Relaxed structures from a DFT study of Al substituting for Ru at the coincidence interface of RuAl(110) with Ti-terminated TiN(111)

They can include metastable forms and reference structures, such as a clean host or a free molecule. Learned potentials proposed many of the starting structures, and made any amorphous part.

A periodic cell (Al79N63Ru77Ti84), relaxed in r2SCAN with the first 68 atoms held:
303
Lattice="-2.9827 8.4365 0 -17.8964 -4.2182 0 0.049 0.2962 22.4024" pbc="T T T"
N -12.57 -0.913 18.349
N -15.535 -0.338 18.343
N -14.607 4.693 18.337
N -14.542 -3.151 18.364
N -17.485 -2.55 18.403
N -9.612 -1.518 18.416
N -18.515 0.248 18.357
N -7.617 0.705 18.439
N -10.617 1.309 18.4
N -13.598 1.882 18.378
N -16.556 2.457 18.387
N -19.497 3.048 18.406
N -8.658 3.514 18.415
N -11.647 4.104 18.364
N -3.623 5.074 18.389
N -6.622 5.694 18.447
N -4.571 7.875 18.431
N -4.587 0.071 18.464
N -2.596 2.283 18.455
N -5.631 2.909 18.454
N -9.627 6.313 18.472
Ti -12.896 -2.577 19.523
Ti -15.791 -1.997 19.533
Ti -11.995 2.434 19.497
Ti -0.883 2.808 19.515
Ti -14.958 3.036 19.514
Ti -12.997 5.222 19.54
Ti -4.922 6.165 19.546
Ti -7.98 -0.923 19.558
Ti -10.929 -0.317 19.562
Ti -13.887 0.222 19.587
Ti -2.849 0.608 19.623
Ti -16.855 0.752 19.596
Ti -5.904 1.201 19.615
Ti -8.972 1.828 19.593
Ti -3.946 3.429 19.582
Ti -17.883 3.623 19.553
Ti -7.011 4.033 19.61
Ti -10.038 4.619 19.611
Ti -1.94 5.539 19.564
Ti -7.95 6.827 19.589
Ti -2.895 8.449 19.572
Ru -15.34 4.634 21.64
Ru -18.453 4.808 21.649
Ru -12.335 0.42 21.672
Ru -9.36 0.365 21.673
Ru -15.378 0.53 21.69
Ru -18.414 0.641 21.697
Ru -0.652 0.641 21.748
Ru -12.19 4.625 21.726
Ru -3.452 4.836 21.716
Ru -6.486 0.363 21.788
Ru -9.165 4.659 21.817
Ru -6.302 4.822 21.774
Al -10.859 -1.746 21.929
Al -13.932 -1.593 21.899
Al -17.003 -1.483 21.92
Ru -3.638 0.549 21.852
Al -13.752 2.548 21.922
Al -10.732 2.527 21.921
Al -16.845 2.63 21.941
Al -7.798 2.546 21.99
Al -4.996 2.647 22.024
Al -2.088 2.718 21.974
Al -19.919 2.755 21.967
Al -10.791 6.669 22.092
Al -4.99 6.977 22.1
Al -7.888 6.814 22.215
Al -16.956 -3.96 1.536
Ru -15.446 -1.887 1.527
Ru -12.425 -1.943 1.524
Al -10.911 0.149 1.505
Al -16.939 0.239 1.507
Al -13.91 0.181 1.489
Ru -15.401 2.301 1.54
Al -16.92 4.428 1.486
Al -13.891 4.374 1.503
Al -2.033 4.477 1.546
Ru -9.43 -1.969 1.601
Ru -18.445 -1.85 1.584
Al -7.957 0.169 1.6
Al -2.046 0.262 1.628
Ru -12.387 2.265 1.553
Ru -9.419 2.272 1.593
Ru -6.463 2.307 1.641
Ru -3.511 2.348 1.628
Ru -18.428 2.354 1.561
Al -10.887 4.36 1.595
Al -4.967 4.447 1.628
Ru -3.509 6.592 1.639
Al -5.016 0.213 1.678
Al -7.901 4.401 1.664
Ru -9.441 6.487 1.734
Ru -6.461 6.56 1.74
Al -13.926 -1.919 3.639
Ru -18.423 0.208 3.65
Ru -15.423 0.196 3.603
Ru -12.424 0.181 3.61
Ru -18.404 4.421 3.632
Ru -15.419 4.403 3.617
Al -16.909 -1.907 3.658
Al -10.942 -1.93 3.678
Ru -9.45 0.178 3.667
Ru -6.477 0.192 3.746
Ru -0.512 0.212 3.7
Al -19.896 2.318 3.728
Al -16.92 2.305 3.66
Al -13.919 2.294 3.654
Al -10.929 2.292 3.7
Al -7.971 2.3 3.736
Al -2.015 2.316 3.731
Ru -12.431 4.392 3.662
Ru -9.447 4.403 3.729
Ru -3.487 4.434 3.716
Ru -3.497 0.207 3.758
Al -4.979 2.315 3.766
Ru -6.458 4.422 3.757
Al -10.957 6.512 3.777
Al -7.958 6.526 3.841
Al -4.967 6.536 3.818
Al -16.915 0.175 5.704
Al -13.933 0.188 5.672
Al -10.939 0.203 5.723
Al -16.91 4.395 5.735
Al -13.937 4.413 5.744
Ru -18.366 -1.947 5.777
Ru -15.408 -1.938 5.754
Ru -12.431 -1.916 5.761
Ru -9.469 -1.905 5.83
Al -7.98 0.202 5.817
Ru -18.398 2.269 5.807
Ru -15.43 2.294 5.757
Ru -12.45 2.314 5.773
Ru -9.465 2.325 5.836
Ru -6.51 2.314 5.841
Al -19.87 4.38 5.778
Al -10.963 4.425 5.805
Al -1.999 4.381 5.815
Al -4.977 0.202 5.886
Al -1.992 0.181 5.854
Ru -3.487 2.29 5.862
Al -7.981 4.434 5.855
Al -4.97 4.404 5.869
Ru -9.473 6.54 5.896
Ru -6.467 6.534 5.919
Ru -3.47 6.489 5.883
Al -13.891 -1.939 7.834
Ru -15.424 0.148 7.777
Ru -12.451 0.226 7.769
Al -1.858 2.246 7.848
Al -13.986 2.313 7.847
Al -16.855 -1.993 7.884
Al -10.95 -1.889 7.903
Ru -18.359 0.118 7.887
Ru -0.456 0.114 7.941
Ru -9.486 0.251 7.894
Al -16.907 2.27 7.89
Al -5.087 2.298 7.893
Al -11.008 2.358 7.903
Ru -18.374 4.36 7.888
Ru -15.421 4.411 7.863
Ru -12.478 4.442 7.905
Ru -6.507 0.22 7.979
Al -19.857 2.214 7.971
Al -8.007 2.347 7.99
Ru -3.473 4.277 8.049
Ru -6.504 4.431 7.978
Ru -9.507 4.452 7.96
Al -4.958 6.478 8.007
Al -10.993 6.56 7.994
Al -7.981 6.557 8.016
Ru -3.456 0.268 8.092
Al -13.945 0.19 9.698
Al -16.831 0.026 9.837
Al -11.05 0.338 9.805
Al -16.823 4.374 9.894
Al -14.029 4.465 9.918
Al -1.759 -0.04 10.036
Al -5.063 0.119 10.026
Al -8.022 0.321 9.974
Al -3.419 2.205 10.013
Al -19.745 4.28 9.954
Al -1.809 4.324 9.966
Al -11.123 4.471 9.991
Al -8.089 4.463 10.006
Al -5.113 4.454 10.012
Ru -15.22 -1.98 10.067
Ru -12.37 -1.792 10.116
Ru -15.52 2.189 10.148
Ru -12.669 2.346 10.092
Ru -18.239 -2.079 10.166
Ru -9.502 -1.785 10.235
Ru -18.347 2.211 10.185
Ru -9.656 2.38 10.173
Ru -3.405 6.303 10.228
Ru -6.486 6.542 10.228
Ru -9.537 6.557 10.241
Ru -6.494 2.365 10.251
Ti -12.957 -2.576 12.303
Ti -15.998 -1.985 12.297
Ti -13.89 0.237 12.322
Ti -11.8 2.441 12.304
Ti -14.826 3.025 12.304
Ti -17.9 3.641 12.341
Ti -12.87 5.234 12.318
Ti -4.981 6.306 12.327
Ti -7.954 6.838 12.335
Ti -7.926 -1.063 12.357
Ti -10.872 -0.447 12.354
Ti -3.046 0.611 12.391
Ti -16.914 0.902 12.374
Ti -5.962 1.212 12.402
Ti -8.84 1.847 12.367
Ti -1.038 2.847 12.358
Ti -3.954 3.482 12.402
Ti -6.876 4.039 12.422
Ti -9.847 4.629 12.411
Ti -1.999 5.736 12.353
Ti -3.061 8.475 12.405
N -12.211 0.747 13.442
N -16.264 -3.655 13.467
N -11.24 -2.079 13.474
N -14.27 -1.444 13.453
N -17.265 -0.814 13.486
N -9.241 0.145 13.493
N -1.364 1.178 13.519
N -15.215 1.368 13.471
N -4.311 1.783 13.529
N -18.215 1.989 13.529
N -10.189 2.957 13.549
N -13.18 3.544 13.496
N -2.329 4.018 13.525
N -16.208 4.152 13.459
N -5.279 4.606 13.536
N -8.236 5.178 13.539
N -11.22 5.75 13.514
N -6.285 -0.461 13.562
N -7.233 2.372 13.582
N -3.322 6.816 13.562
N -6.299 7.407 13.565
Ti -14.59 -3.131 14.646
Ti -17.562 -2.516 14.693
Ti -9.575 -1.54 14.7
Ti -12.574 -0.926 14.673
Ti -15.571 -0.314 14.671
Ti -18.575 0.306 14.703
Ti -7.616 0.682 14.743
Ti -10.567 1.279 14.689
Ti -13.543 1.866 14.656
Ti -2.65 2.301 14.723
Ti -16.533 2.498 14.68
Ti -19.524 3.121 14.714
Ti -11.566 4.098 14.723
Ti -14.567 4.704 14.67
Ti -3.635 5.132 14.713
Ti -6.611 5.72 14.736
Ti -9.572 6.301 14.731
Ti -4.634 0.103 14.761
Ti -5.595 2.895 14.756
Ti -8.57 3.506 14.766
Ti -4.634 7.938 14.751
N -12.905 -2.603 15.907
N -15.884 -2 15.924
N -10.921 -0.388 15.933
N -13.902 0.21 15.91
N -16.881 0.81 15.929
N -11.912 2.417 15.933
N -14.893 3.017 15.916
N -17.874 3.628 15.934
N -12.909 5.238 15.935
N -7.934 -0.987 15.979
N -2.972 0.629 15.994
N -5.948 1.228 16.007
N -8.929 1.824 15.977
N -0.979 2.825 15.956
N -3.961 3.433 15.985
N -6.941 4.046 16.001
N -9.925 4.645 15.981
N -1.969 5.643 15.963
N -4.954 6.253 15.991
N -7.932 6.854 16.004
N -2.964 8.455 15.963
Ti -14.214 -1.464 17.144
Ti -13.265 3.559 17.149
Ti -11.239 -2.056 17.171
Ti -17.204 -0.873 17.171
Ti -6.28 -0.449 17.238
Ti -9.281 0.165 17.214
Ti -12.26 0.761 17.182
Ti -1.29 1.141 17.229
Ti -15.221 1.347 17.19
Ti -18.194 1.924 17.202
Ti -7.271 2.358 17.241
Ti -10.271 2.963 17.189
Ti -2.311 3.944 17.212
Ti -16.231 4.164 17.154
Ti -5.304 4.567 17.239
Ti -19.193 4.76 17.196
Ti -11.268 5.782 17.223
Ti -3.271 6.757 17.217
Ti -6.268 7.381 17.247
Ti -4.268 1.754 17.275
Ti -8.297 5.195 17.261

A periodic cell (Al79N63Ru77Ti84), relaxed in r2SCAN with the first 68 atoms held:
303
Lattice="-2.9827 8.4365 0 -17.8964 -4.2182 0 0.049 0.2962 22.4024" pbc="T T T"
N -12.57 -0.913 18.349
N -15.535 -0.338 18.343
N -14.607 4.693 18.337
N -14.542 -3.151 18.364
N -17.485 -2.55 18.403
N -9.612 -1.518 18.416
N -18.515 0.248 18.357
N -7.617 0.705 18.439
N -10.617 1.309 18.4
N -13.598 1.882 18.378
N -16.556 2.457 18.387
N -19.497 3.048 18.406
N -8.658 3.514 18.415
N -11.647 4.104 18.364
N -3.623 5.074 18.389
N -6.622 5.694 18.447
N -4.571 7.875 18.431
N -4.587 0.071 18.464
N -2.596 2.283 18.455
N -5.631 2.909 18.454
N -9.627 6.313 18.472
Ti -12.896 -2.577 19.523
Ti -15.791 -1.997 19.533
Ti -11.995 2.434 19.497
Ti -0.883 2.808 19.515
Ti -14.958 3.036 19.514
Ti -12.997 5.222 19.54
Ti -4.922 6.165 19.546
Ti -7.98 -0.923 19.558
Ti -10.929 -0.317 19.562
Ti -13.887 0.222 19.587
Ti -2.849 0.608 19.623
Ti -16.855 0.752 19.596
Ti -5.904 1.201 19.615
Ti -8.972 1.828 19.593
Ti -3.946 3.429 19.582
Ti -17.883 3.623 19.553
Ti -7.011 4.033 19.61
Ti -10.038 4.619 19.611
Ti -1.94 5.539 19.564
Ti -7.95 6.827 19.589
Ti -2.895 8.449 19.572
Ru -15.34 4.634 21.64
Ru -18.453 4.808 21.649
Ru -12.335 0.42 21.672
Ru -9.36 0.365 21.673
Ru -15.378 0.53 21.69
Ru -18.414 0.641 21.697
Ru -0.652 0.641 21.748
Ru -12.19 4.625 21.726
Ru -3.452 4.836 21.716
Ru -6.486 0.363 21.788
Ru -9.165 4.659 21.817
Ru -6.302 4.822 21.774
Al -10.859 -1.746 21.929
Al -13.932 -1.593 21.899
Al -17.003 -1.483 21.92
Ru -3.638 0.549 21.852
Al -13.752 2.548 21.922
Al -10.732 2.527 21.921
Al -16.845 2.63 21.941
Al -7.798 2.546 21.99
Al -4.996 2.647 22.024
Al -2.088 2.718 21.974
Al -19.919 2.755 21.967
Al -10.791 6.669 22.092
Al -4.99 6.977 22.1
Al -7.888 6.814 22.215
Al -16.959 -3.948 1.532
Ru -15.451 -1.876 1.532
Ru -12.428 -1.935 1.524
Al -13.907 0.192 1.482
Al -10.915 0.156 1.502
Al -16.956 0.253 1.482
Ru -15.403 2.316 1.543
Al -16.917 4.439 1.493
Al -13.891 4.384 1.511
Al -2.037 4.487 1.542
Ru -9.431 -1.965 1.604
Ru -18.45 -1.839 1.584
Al -7.947 0.175 1.577
Al -2.052 0.271 1.62
Ru -12.387 2.278 1.554
Ru -9.419 2.282 1.6
Ru -6.465 2.315 1.644
Ru -18.433 2.368 1.559
Ru -3.515 2.358 1.632
Al -10.893 4.368 1.607
Al -4.971 4.456 1.62
Ru -3.512 6.603 1.638
Al -5.019 0.222 1.677
Al -7.908 4.407 1.666
Ru -9.441 6.495 1.734
Ru -6.465 6.569 1.74
Al -13.926 -1.9 3.648
Ru -18.431 0.232 3.641
Ru -15.463 0.215 3.555
Ru -12.427 0.199 3.608
Ru -9.414 0.198 3.627
Ru -18.411 4.447 3.629
Ru -15.414 4.428 3.628
Al -16.938 -1.89 3.673
Al -10.944 -1.909 3.693
Ru -6.481 0.207 3.746
Ru -0.523 0.234 3.689
Al -19.901 2.343 3.721
Al -16.928 2.339 3.663
Al -13.92 2.313 3.668
Al -10.937 2.311 3.715
Al -2.018 2.337 3.739
Ru -12.441 4.405 3.681
Ru -9.45 4.416 3.736
Ru -3.494 4.451 3.709
Ru -3.502 0.227 3.754
Al -7.952 2.325 3.763
Al -4.986 2.33 3.778
Ru -6.457 4.439 3.751
Al -10.957 6.516 3.783
Al -7.965 6.54 3.839
Al -4.972 6.555 3.807
Al -14.033 0.213 5.542
Al -10.849 0.223 5.599
Al -16.926 0.21 5.698
Al -16.913 4.444 5.731
Ru -18.408 -1.91 5.816
Ru -15.432 -1.904 5.751
Ru -9.466 -1.884 5.844
Ru -12.436 -1.802 5.848
Al -7.98 0.228 5.831
Al -1.995 0.209 5.835
Ru -18.412 2.311 5.803
Ru -15.443 2.332 5.766
Ru -9.459 2.345 5.848
Al -19.895 4.423 5.761
Al -13.94 4.439 5.769
Al -10.979 4.429 5.814
Al -7.972 4.445 5.848
Al -2.001 4.419 5.792
Al -4.992 0.218 5.873
Ru -12.454 2.239 5.879
Ru -6.476 2.332 5.894
Ru -3.492 2.314 5.877
Al -4.976 4.429 5.856
Ru -6.469 6.544 5.905
Ru -3.48 6.53 5.865
Ru -9.476 6.557 5.902
Al -12.449 0.241 7.635
Al -13.989 -1.982 7.835
Ru -15.344 0.203 7.768
Al -10.894 -1.956 7.932
Al -16.868 -1.942 7.881
Ru -18.375 0.157 7.871
Ru -0.476 0.16 7.923
Ru -9.602 0.271 7.91
Al -16.929 2.301 7.886
Al -14.053 2.441 7.88
Al -10.934 2.47 7.936
Ru -18.413 4.376 7.872
Ru -12.469 4.443 7.944
Ru -15.455 4.478 7.885
Ru -3.47 0.203 7.983
Ru -6.512 0.255 7.99
Al -19.877 2.257 7.967
Al -4.984 2.317 8.023
Al -1.957 2.274 7.975
Al -8.017 2.371 8.004
Ru -6.496 4.447 7.97
Ru -3.469 4.388 7.955
Ru -9.489 4.516 7.955
Al -4.962 6.509 8.006
Al -11.002 6.605 8.008
Al -7.977 6.587 8.021
Al -16.848 0.097 9.796
Al -14.013 0.272 9.764
Al -11.024 0.412 9.911
Al -19.77 4.333 9.941
Al -1.925 4.296 9.944
Al -16.888 4.408 9.886
Al -1.854 0.103 9.995
Al -4.934 0.212 10.016
Al -8.039 0.356 9.975
Al -5.011 4.417 9.975
Al -14.069 4.522 9.957
Al -11.089 4.543 10.003
Al -8.085 4.517 9.996
Ru -15.239 -1.922 10.053
Ru -12.419 -1.678 10.068
Ru -15.541 2.269 10.129
Ru -12.662 2.383 10.101
Ru -18.206 -2.013 10.159
Ru -18.399 2.213 10.191
Ru -9.647 2.446 10.184
Ru -3.435 6.406 10.22
Ru -6.467 6.528 10.227
Ru -9.517 6.647 10.242
Ru -9.526 -1.765 10.255
Ru -3.393 2.246 10.267
Ru -6.518 2.406 10.271
Ti -12.915 -2.591 12.255
Ti -15.998 -1.993 12.298
Ti -13.871 0.223 12.349
Ti -11.796 2.436 12.304
Ti -1.042 2.823 12.339
Ti -14.823 3.023 12.319
Ti -17.88 3.621 12.331
Ti -12.85 5.229 12.341
Ti -1.998 5.733 12.348
Ti -4.981 6.303 12.32
Ti -7.947 6.834 12.331
Ti -7.912 -1.063 12.357
Ti -10.852 -0.461 12.387
Ti -3.063 0.616 12.383
Ti -16.91 0.885 12.365
Ti -5.956 1.2 12.392
Ti -8.837 1.831 12.383
Ti -3.953 3.433 12.361
Ti -6.879 4.021 12.402
Ti -9.84 4.621 12.425
Ti -3.056 8.464 12.402
N -14.251 -1.466 13.443
N -11.229 -2.092 13.477
N -17.261 -0.823 13.481
N -9.233 0.138 13.51
N -12.201 0.742 13.452
N -1.367 1.168 13.511
N -15.209 1.355 13.47
N -18.21 1.977 13.522
N -13.174 3.538 13.499
N -2.337 4.007 13.507
N -16.198 4.149 13.458
N -5.279 4.598 13.528
N -19.233 4.769 13.456
N -8.235 5.174 13.539
N -11.21 5.747 13.524
N -6.281 -0.467 13.568
N -4.309 1.77 13.551
N -7.227 2.363 13.579
N -10.186 2.951 13.553
N -3.319 6.806 13.558
N -6.301 7.394 13.573
Ti -14.578 -3.136 14.636
Ti -17.561 -2.524 14.686
Ti -9.564 -1.544 14.709
Ti -12.569 -0.939 14.673
Ti -15.57 -0.324 14.67
Ti -18.564 0.298 14.698
Ti -7.612 0.677 14.746
Ti -10.567 1.276 14.698
Ti -13.536 1.861 14.662
Ti -2.641 2.296 14.721
Ti -16.529 2.483 14.677
Ti -19.519 3.114 14.705
Ti -11.559 4.091 14.73
Ti -14.565 4.701 14.681
Ti -3.638 5.134 14.716
Ti -6.612 5.711 14.726
Ti -9.571 6.296 14.736
Ti -4.629 7.931 14.747
Ti -4.64 0.086 14.771
Ti -5.604 2.894 14.76
Ti -8.567 3.499 14.768
N -12.904 -2.608 15.907
N -15.879 -2.008 15.92
N -10.918 -0.392 15.939
N -13.899 0.203 15.91
N -16.878 0.805 15.926
N -11.91 2.413 15.937
N -14.893 3.011 15.916
N -17.87 3.623 15.929
N -12.906 5.234 15.939
N -7.929 -0.989 15.985
N -2.969 0.624 15.993
N -5.946 1.226 16.009
N -8.925 1.821 15.982
N -0.974 2.822 15.954
N -3.962 3.431 15.983
N -6.941 4.043 16.001
N -9.922 4.642 15.983
N -1.968 5.636 15.956
N -4.955 6.249 15.988
N -7.932 6.85 16.007
N -2.961 8.45 15.959
Ti -14.212 -1.468 17.143
Ti -11.239 -2.058 17.173
Ti -17.204 -0.876 17.166
Ti -6.28 -0.449 17.242
Ti -9.279 0.165 17.218
Ti -12.259 0.758 17.185
Ti -1.29 1.14 17.228
Ti -15.221 1.344 17.191
Ti -18.197 1.921 17.197
Ti -7.269 2.356 17.242
Ti -10.271 2.962 17.191
Ti -13.265 3.556 17.15
Ti -2.312 3.941 17.207
Ti -16.231 4.161 17.154
Ti -5.303 4.565 17.237
Ti -19.193 4.758 17.193
Ti -11.268 5.78 17.224
Ti -3.268 6.755 17.213
Ti -6.264 7.378 17.247
Ti -4.266 1.754 17.272
Ti -8.295 5.193 17.259

A periodic cell (Al79N63Ru77Ti84), relaxed in r2SCAN with the first 68 atoms held:
303
Lattice="-2.9827 8.4365 0 -17.8964 -4.2182 0 0.049 0.2962 22.4024" pbc="T T T"
N -12.57 -0.913 18.349
N -15.535 -0.338 18.343
N -14.607 4.693 18.337
N -14.542 -3.151 18.364
N -17.485 -2.55 18.403
N -9.612 -1.518 18.416
N -18.515 0.248 18.357
N -7.617 0.705 18.439
N -10.617 1.309 18.4
N -13.598 1.882 18.378
N -16.556 2.457 18.387
N -19.497 3.048 18.406
N -8.658 3.514 18.415
N -11.647 4.104 18.364
N -3.623 5.074 18.389
N -6.622 5.694 18.447
N -4.571 7.875 18.431
N -4.587 0.071 18.464
N -2.596 2.283 18.455
N -5.631 2.909 18.454
N -9.627 6.313 18.472
Ti -12.896 -2.577 19.523
Ti -15.791 -1.997 19.533
Ti -11.995 2.434 19.497
Ti -0.883 2.808 19.515
Ti -14.958 3.036 19.514
Ti -12.997 5.222 19.54
Ti -4.922 6.165 19.546
Ti -7.98 -0.923 19.558
Ti -10.929 -0.317 19.562
Ti -13.887 0.222 19.587
Ti -2.849 0.608 19.623
Ti -16.855 0.752 19.596
Ti -5.904 1.201 19.615
Ti -8.972 1.828 19.593
Ti -3.946 3.429 19.582
Ti -17.883 3.623 19.553
Ti -7.011 4.033 19.61
Ti -10.038 4.619 19.611
Ti -1.94 5.539 19.564
Ti -7.95 6.827 19.589
Ti -2.895 8.449 19.572
Ru -15.34 4.634 21.64
Ru -18.453 4.808 21.649
Ru -12.335 0.42 21.672
Ru -9.36 0.365 21.673
Ru -15.378 0.53 21.69
Ru -18.414 0.641 21.697
Ru -0.652 0.641 21.748
Ru -12.19 4.625 21.726
Ru -3.452 4.836 21.716
Ru -6.486 0.363 21.788
Ru -9.165 4.659 21.817
Ru -6.302 4.822 21.774
Al -10.859 -1.746 21.929
Al -13.932 -1.593 21.899
Al -17.003 -1.483 21.92
Ru -3.638 0.549 21.852
Al -13.752 2.548 21.922
Al -10.732 2.527 21.921
Al -16.845 2.63 21.941
Al -7.798 2.546 21.99
Al -4.996 2.647 22.024
Al -2.088 2.718 21.974
Al -19.919 2.755 21.967
Al -10.791 6.669 22.092
Al -4.99 6.977 22.1
Al -7.888 6.814 22.215
Al -16.948 -3.951 1.533
Ru -15.443 -1.88 1.533
Ru -12.424 -1.935 1.525
Al -16.933 0.244 1.507
Al -13.905 0.187 1.493
Al -10.903 0.157 1.514
Ru -15.398 2.305 1.54
Al -16.915 4.434 1.488
Al -13.9 4.381 1.481
Al -2.026 4.483 1.542
Ru -9.427 -1.957 1.603
Ru -18.44 -1.842 1.587
Al -7.952 0.174 1.61
Al -2.041 0.266 1.626
Ru -12.383 2.271 1.554
Ru -9.413 2.274 1.597
Ru -6.458 2.303 1.646
Ru -18.422 2.361 1.561
Ru -3.503 2.351 1.631
Al -10.877 4.365 1.588
Al -4.947 4.45 1.599
Ru -3.502 6.602 1.637
Al -5.015 0.215 1.683
Al -7.899 4.4 1.652
Ru -9.436 6.495 1.732
Ru -6.456 6.565 1.74
Al -13.916 -1.904 3.646
Ru -18.413 0.222 3.647
Ru -15.42 0.205 3.607
Ru -12.415 0.197 3.615
Ru -18.395 4.437 3.635
Ru -15.411 4.417 3.617
Ru -12.456 4.407 3.616
Al -16.912 -1.892 3.676
Al -10.937 -1.904 3.684
Ru -9.434 0.198 3.684
Ru -0.497 0.232 3.694
Al -19.886 2.335 3.724
Al -16.911 2.32 3.661
Al -13.92 2.301 3.655
Al -10.917 2.308 3.708
Al -2.004 2.327 3.743
Ru -9.432 4.412 3.721
Ru -6.415 4.434 3.705
Ru -3.474 4.444 3.707
Ru -6.473 0.199 3.759
Ru -3.487 0.219 3.754
Al -7.948 2.313 3.77
Al -4.966 2.316 3.777
Al -10.944 6.524 3.786
Al -7.959 6.536 3.845
Al -4.948 6.556 3.807
Al -16.913 0.195 5.708
Al -13.923 0.204 5.678
Al -10.926 0.234 5.738
Al -16.892 4.418 5.74
Al -13.916 4.433 5.748
Al -11.048 4.428 5.661
Al -7.86 4.428 5.723
Ru -18.378 -1.923 5.817
Ru -15.402 -1.918 5.758
Ru -12.419 -1.898 5.769
Ru -9.453 -1.88 5.838
Al -7.953 0.221 5.844
Al -1.969 0.201 5.833
Ru -18.389 2.298 5.803
Ru -15.424 2.312 5.762
Ru -12.447 2.326 5.771
Al -19.863 4.411 5.778
Al -4.962 4.422 5.848
Al -1.986 4.406 5.798
Al -4.971 0.193 5.872
Ru -6.449 2.32 5.889
Ru -3.471 2.305 5.882
Ru -9.448 2.42 5.923
Ru -6.445 6.537 5.901
Ru -3.452 6.519 5.87
Ru -9.456 6.445 5.993
Al -13.882 -1.938 7.838
Ru -15.417 0.169 7.776
Ru -12.453 0.203 7.795
Al -13.965 2.326 7.842
Al -9.516 4.457 7.848
Al -16.846 -1.964 7.892
Al -10.92 -1.878 7.91
Ru -18.368 0.15 7.881
Ru -0.445 0.151 7.928
Ru -9.484 0.305 7.916
Al -16.9 2.291 7.892
Al -11.088 2.269 7.897
Ru -18.355 4.384 7.887
Ru -15.379 4.426 7.873
Ru -12.328 4.466 7.926
Al -8.061 -1.74 8.014
Ru -6.444 0.213 8.001
Ru -3.424 0.226 7.985
Al -19.845 2.26 7.972
Al -7.891 2.271 7.995
Al -4.969 2.319 8.023
Al -1.927 2.281 7.976
Ru -6.577 4.45 7.976
Ru -3.47 4.389 7.959
Al -4.947 6.507 8.003
Al -7.877 6.646 8.029
Al -13.945 0.211 9.71
Al -16.828 0.062 9.821
Al -11.013 0.395 9.85
Al -19.74 4.319 9.943
Al -1.908 4.297 9.948
Al -16.813 4.388 9.892
Al -14.002 4.496 9.919
Al -1.832 0.101 10.002
Al -4.903 0.217 10.032
Al -7.992 0.363 9.979
Al -5.013 4.418 9.968
Ru -15.197 -1.959 10.074
Ru -12.337 -1.763 10.135
Ru -15.512 2.217 10.141
Ru -12.655 2.369 10.086
Ru -9.607 2.516 10.087
Al -11.182 4.538 10.124
Al -8.028 4.523 10.074
Ru -18.189 -2.03 10.171
Ru -9.478 -1.725 10.226
Ru -18.37 2.205 10.201
Ru -3.421 6.397 10.219
Ru -6.451 6.532 10.222
Ru -9.493 6.606 10.203
Ru -3.373 2.254 10.267
Ru -6.501 2.401 10.263
Ti -12.966 -2.58 12.3
Ti -16.01 -1.987 12.295
Ti -7.93 -1.073 12.335
Ti -13.897 0.231 12.33
Ti -8.853 1.828 12.329
Ti -11.807 2.438 12.306
Ti -1.046 2.825 12.343
Ti -14.836 3.026 12.307
Ti -17.898 3.631 12.332
Ti -12.883 5.227 12.348
Ti -4.979 6.306 12.327
Ti -7.954 6.831 12.327
Ti -10.892 -0.469 12.375
Ti -3.064 0.615 12.381
Ti -16.922 0.893 12.368
Ti -5.956 1.214 12.401
Ti -3.952 3.436 12.362
Ti -6.872 4.023 12.43
Ti -9.838 4.62 12.436
Ti -2.003 5.737 12.35
Ti -3.059 8.468 12.402
N -12.218 0.741 13.447
N -16.263 -3.661 13.463
N -11.249 -2.085 13.488
N -14.274 -1.449 13.457
N -17.27 -0.816 13.487
N -6.287 -0.466 13.548
N -9.243 0.135 13.489
N -1.372 1.17 13.513
N -15.221 1.364 13.47
N -18.218 1.983 13.527
N -10.192 2.947 13.537
N -13.182 3.539 13.497
N -2.34 4.01 13.51
N -16.213 4.148 13.462
N -5.277 4.602 13.535
N -8.235 5.175 13.545
N -11.221 5.746 13.517
N -4.31 1.772 13.553
N -7.245 2.357 13.57
N -3.324 6.809 13.561
N -6.305 7.395 13.572
Ti -14.592 -3.134 14.645
Ti -17.567 -2.518 14.689
Ti -9.572 -1.546 14.701
Ti -12.578 -0.932 14.68
Ti -15.577 -0.319 14.671
Ti -18.571 0.303 14.703
Ti -7.621 0.676 14.729
Ti -10.57 1.275 14.685
Ti -13.544 1.865 14.657
Ti -2.647 2.297 14.721
Ti -16.537 2.492 14.678
Ti -19.528 3.116 14.709
Ti -11.566 4.094 14.729
Ti -14.573 4.701 14.679
Ti -3.643 5.134 14.719
Ti -6.618 5.713 14.731
Ti -9.579 6.3 14.73
Ti -4.634 7.934 14.75
Ti -4.644 0.086 14.77
Ti -5.607 2.896 14.763
Ti -8.574 3.492 14.761
N -12.91 -2.605 15.911
N -15.886 -2.003 15.924
N -10.922 -0.39 15.934
N -13.905 0.208 15.911
N -16.883 0.808 15.929
N -11.912 2.412 15.932
N -14.897 3.012 15.917
N -17.876 3.626 15.933
N -12.911 5.236 15.939
N -7.934 -0.989 15.977
N -2.973 0.624 15.993
N -5.953 1.224 16.004
N -8.931 1.819 15.973
N -0.979 2.824 15.956
N -3.965 3.431 15.984
N -6.945 4.041 16.001
N -9.926 4.642 15.98
N -1.971 5.638 15.959
N -4.957 6.251 15.99
N -7.937 6.85 16.005
N -2.966 8.452 15.961
Ti -14.215 -1.465 17.146
Ti -11.241 -2.057 17.172
Ti -17.207 -0.875 17.169
Ti -6.282 -0.45 17.24
Ti -9.281 0.164 17.212
Ti -12.261 0.76 17.183
Ti -1.291 1.141 17.229
Ti -15.223 1.345 17.191
Ti -18.198 1.922 17.199
Ti -7.271 2.355 17.239
Ti -10.273 2.962 17.19
Ti -13.266 3.557 17.15
Ti -2.313 3.941 17.208
Ti -16.231 4.162 17.156
Ti -5.304 4.565 17.239
Ti -19.195 4.759 17.194
Ti -11.269 5.78 17.225
Ti -3.27 6.755 17.214
Ti -6.266 7.378 17.247
Ti -4.269 1.753 17.271
Ti -8.297 5.193 17.258
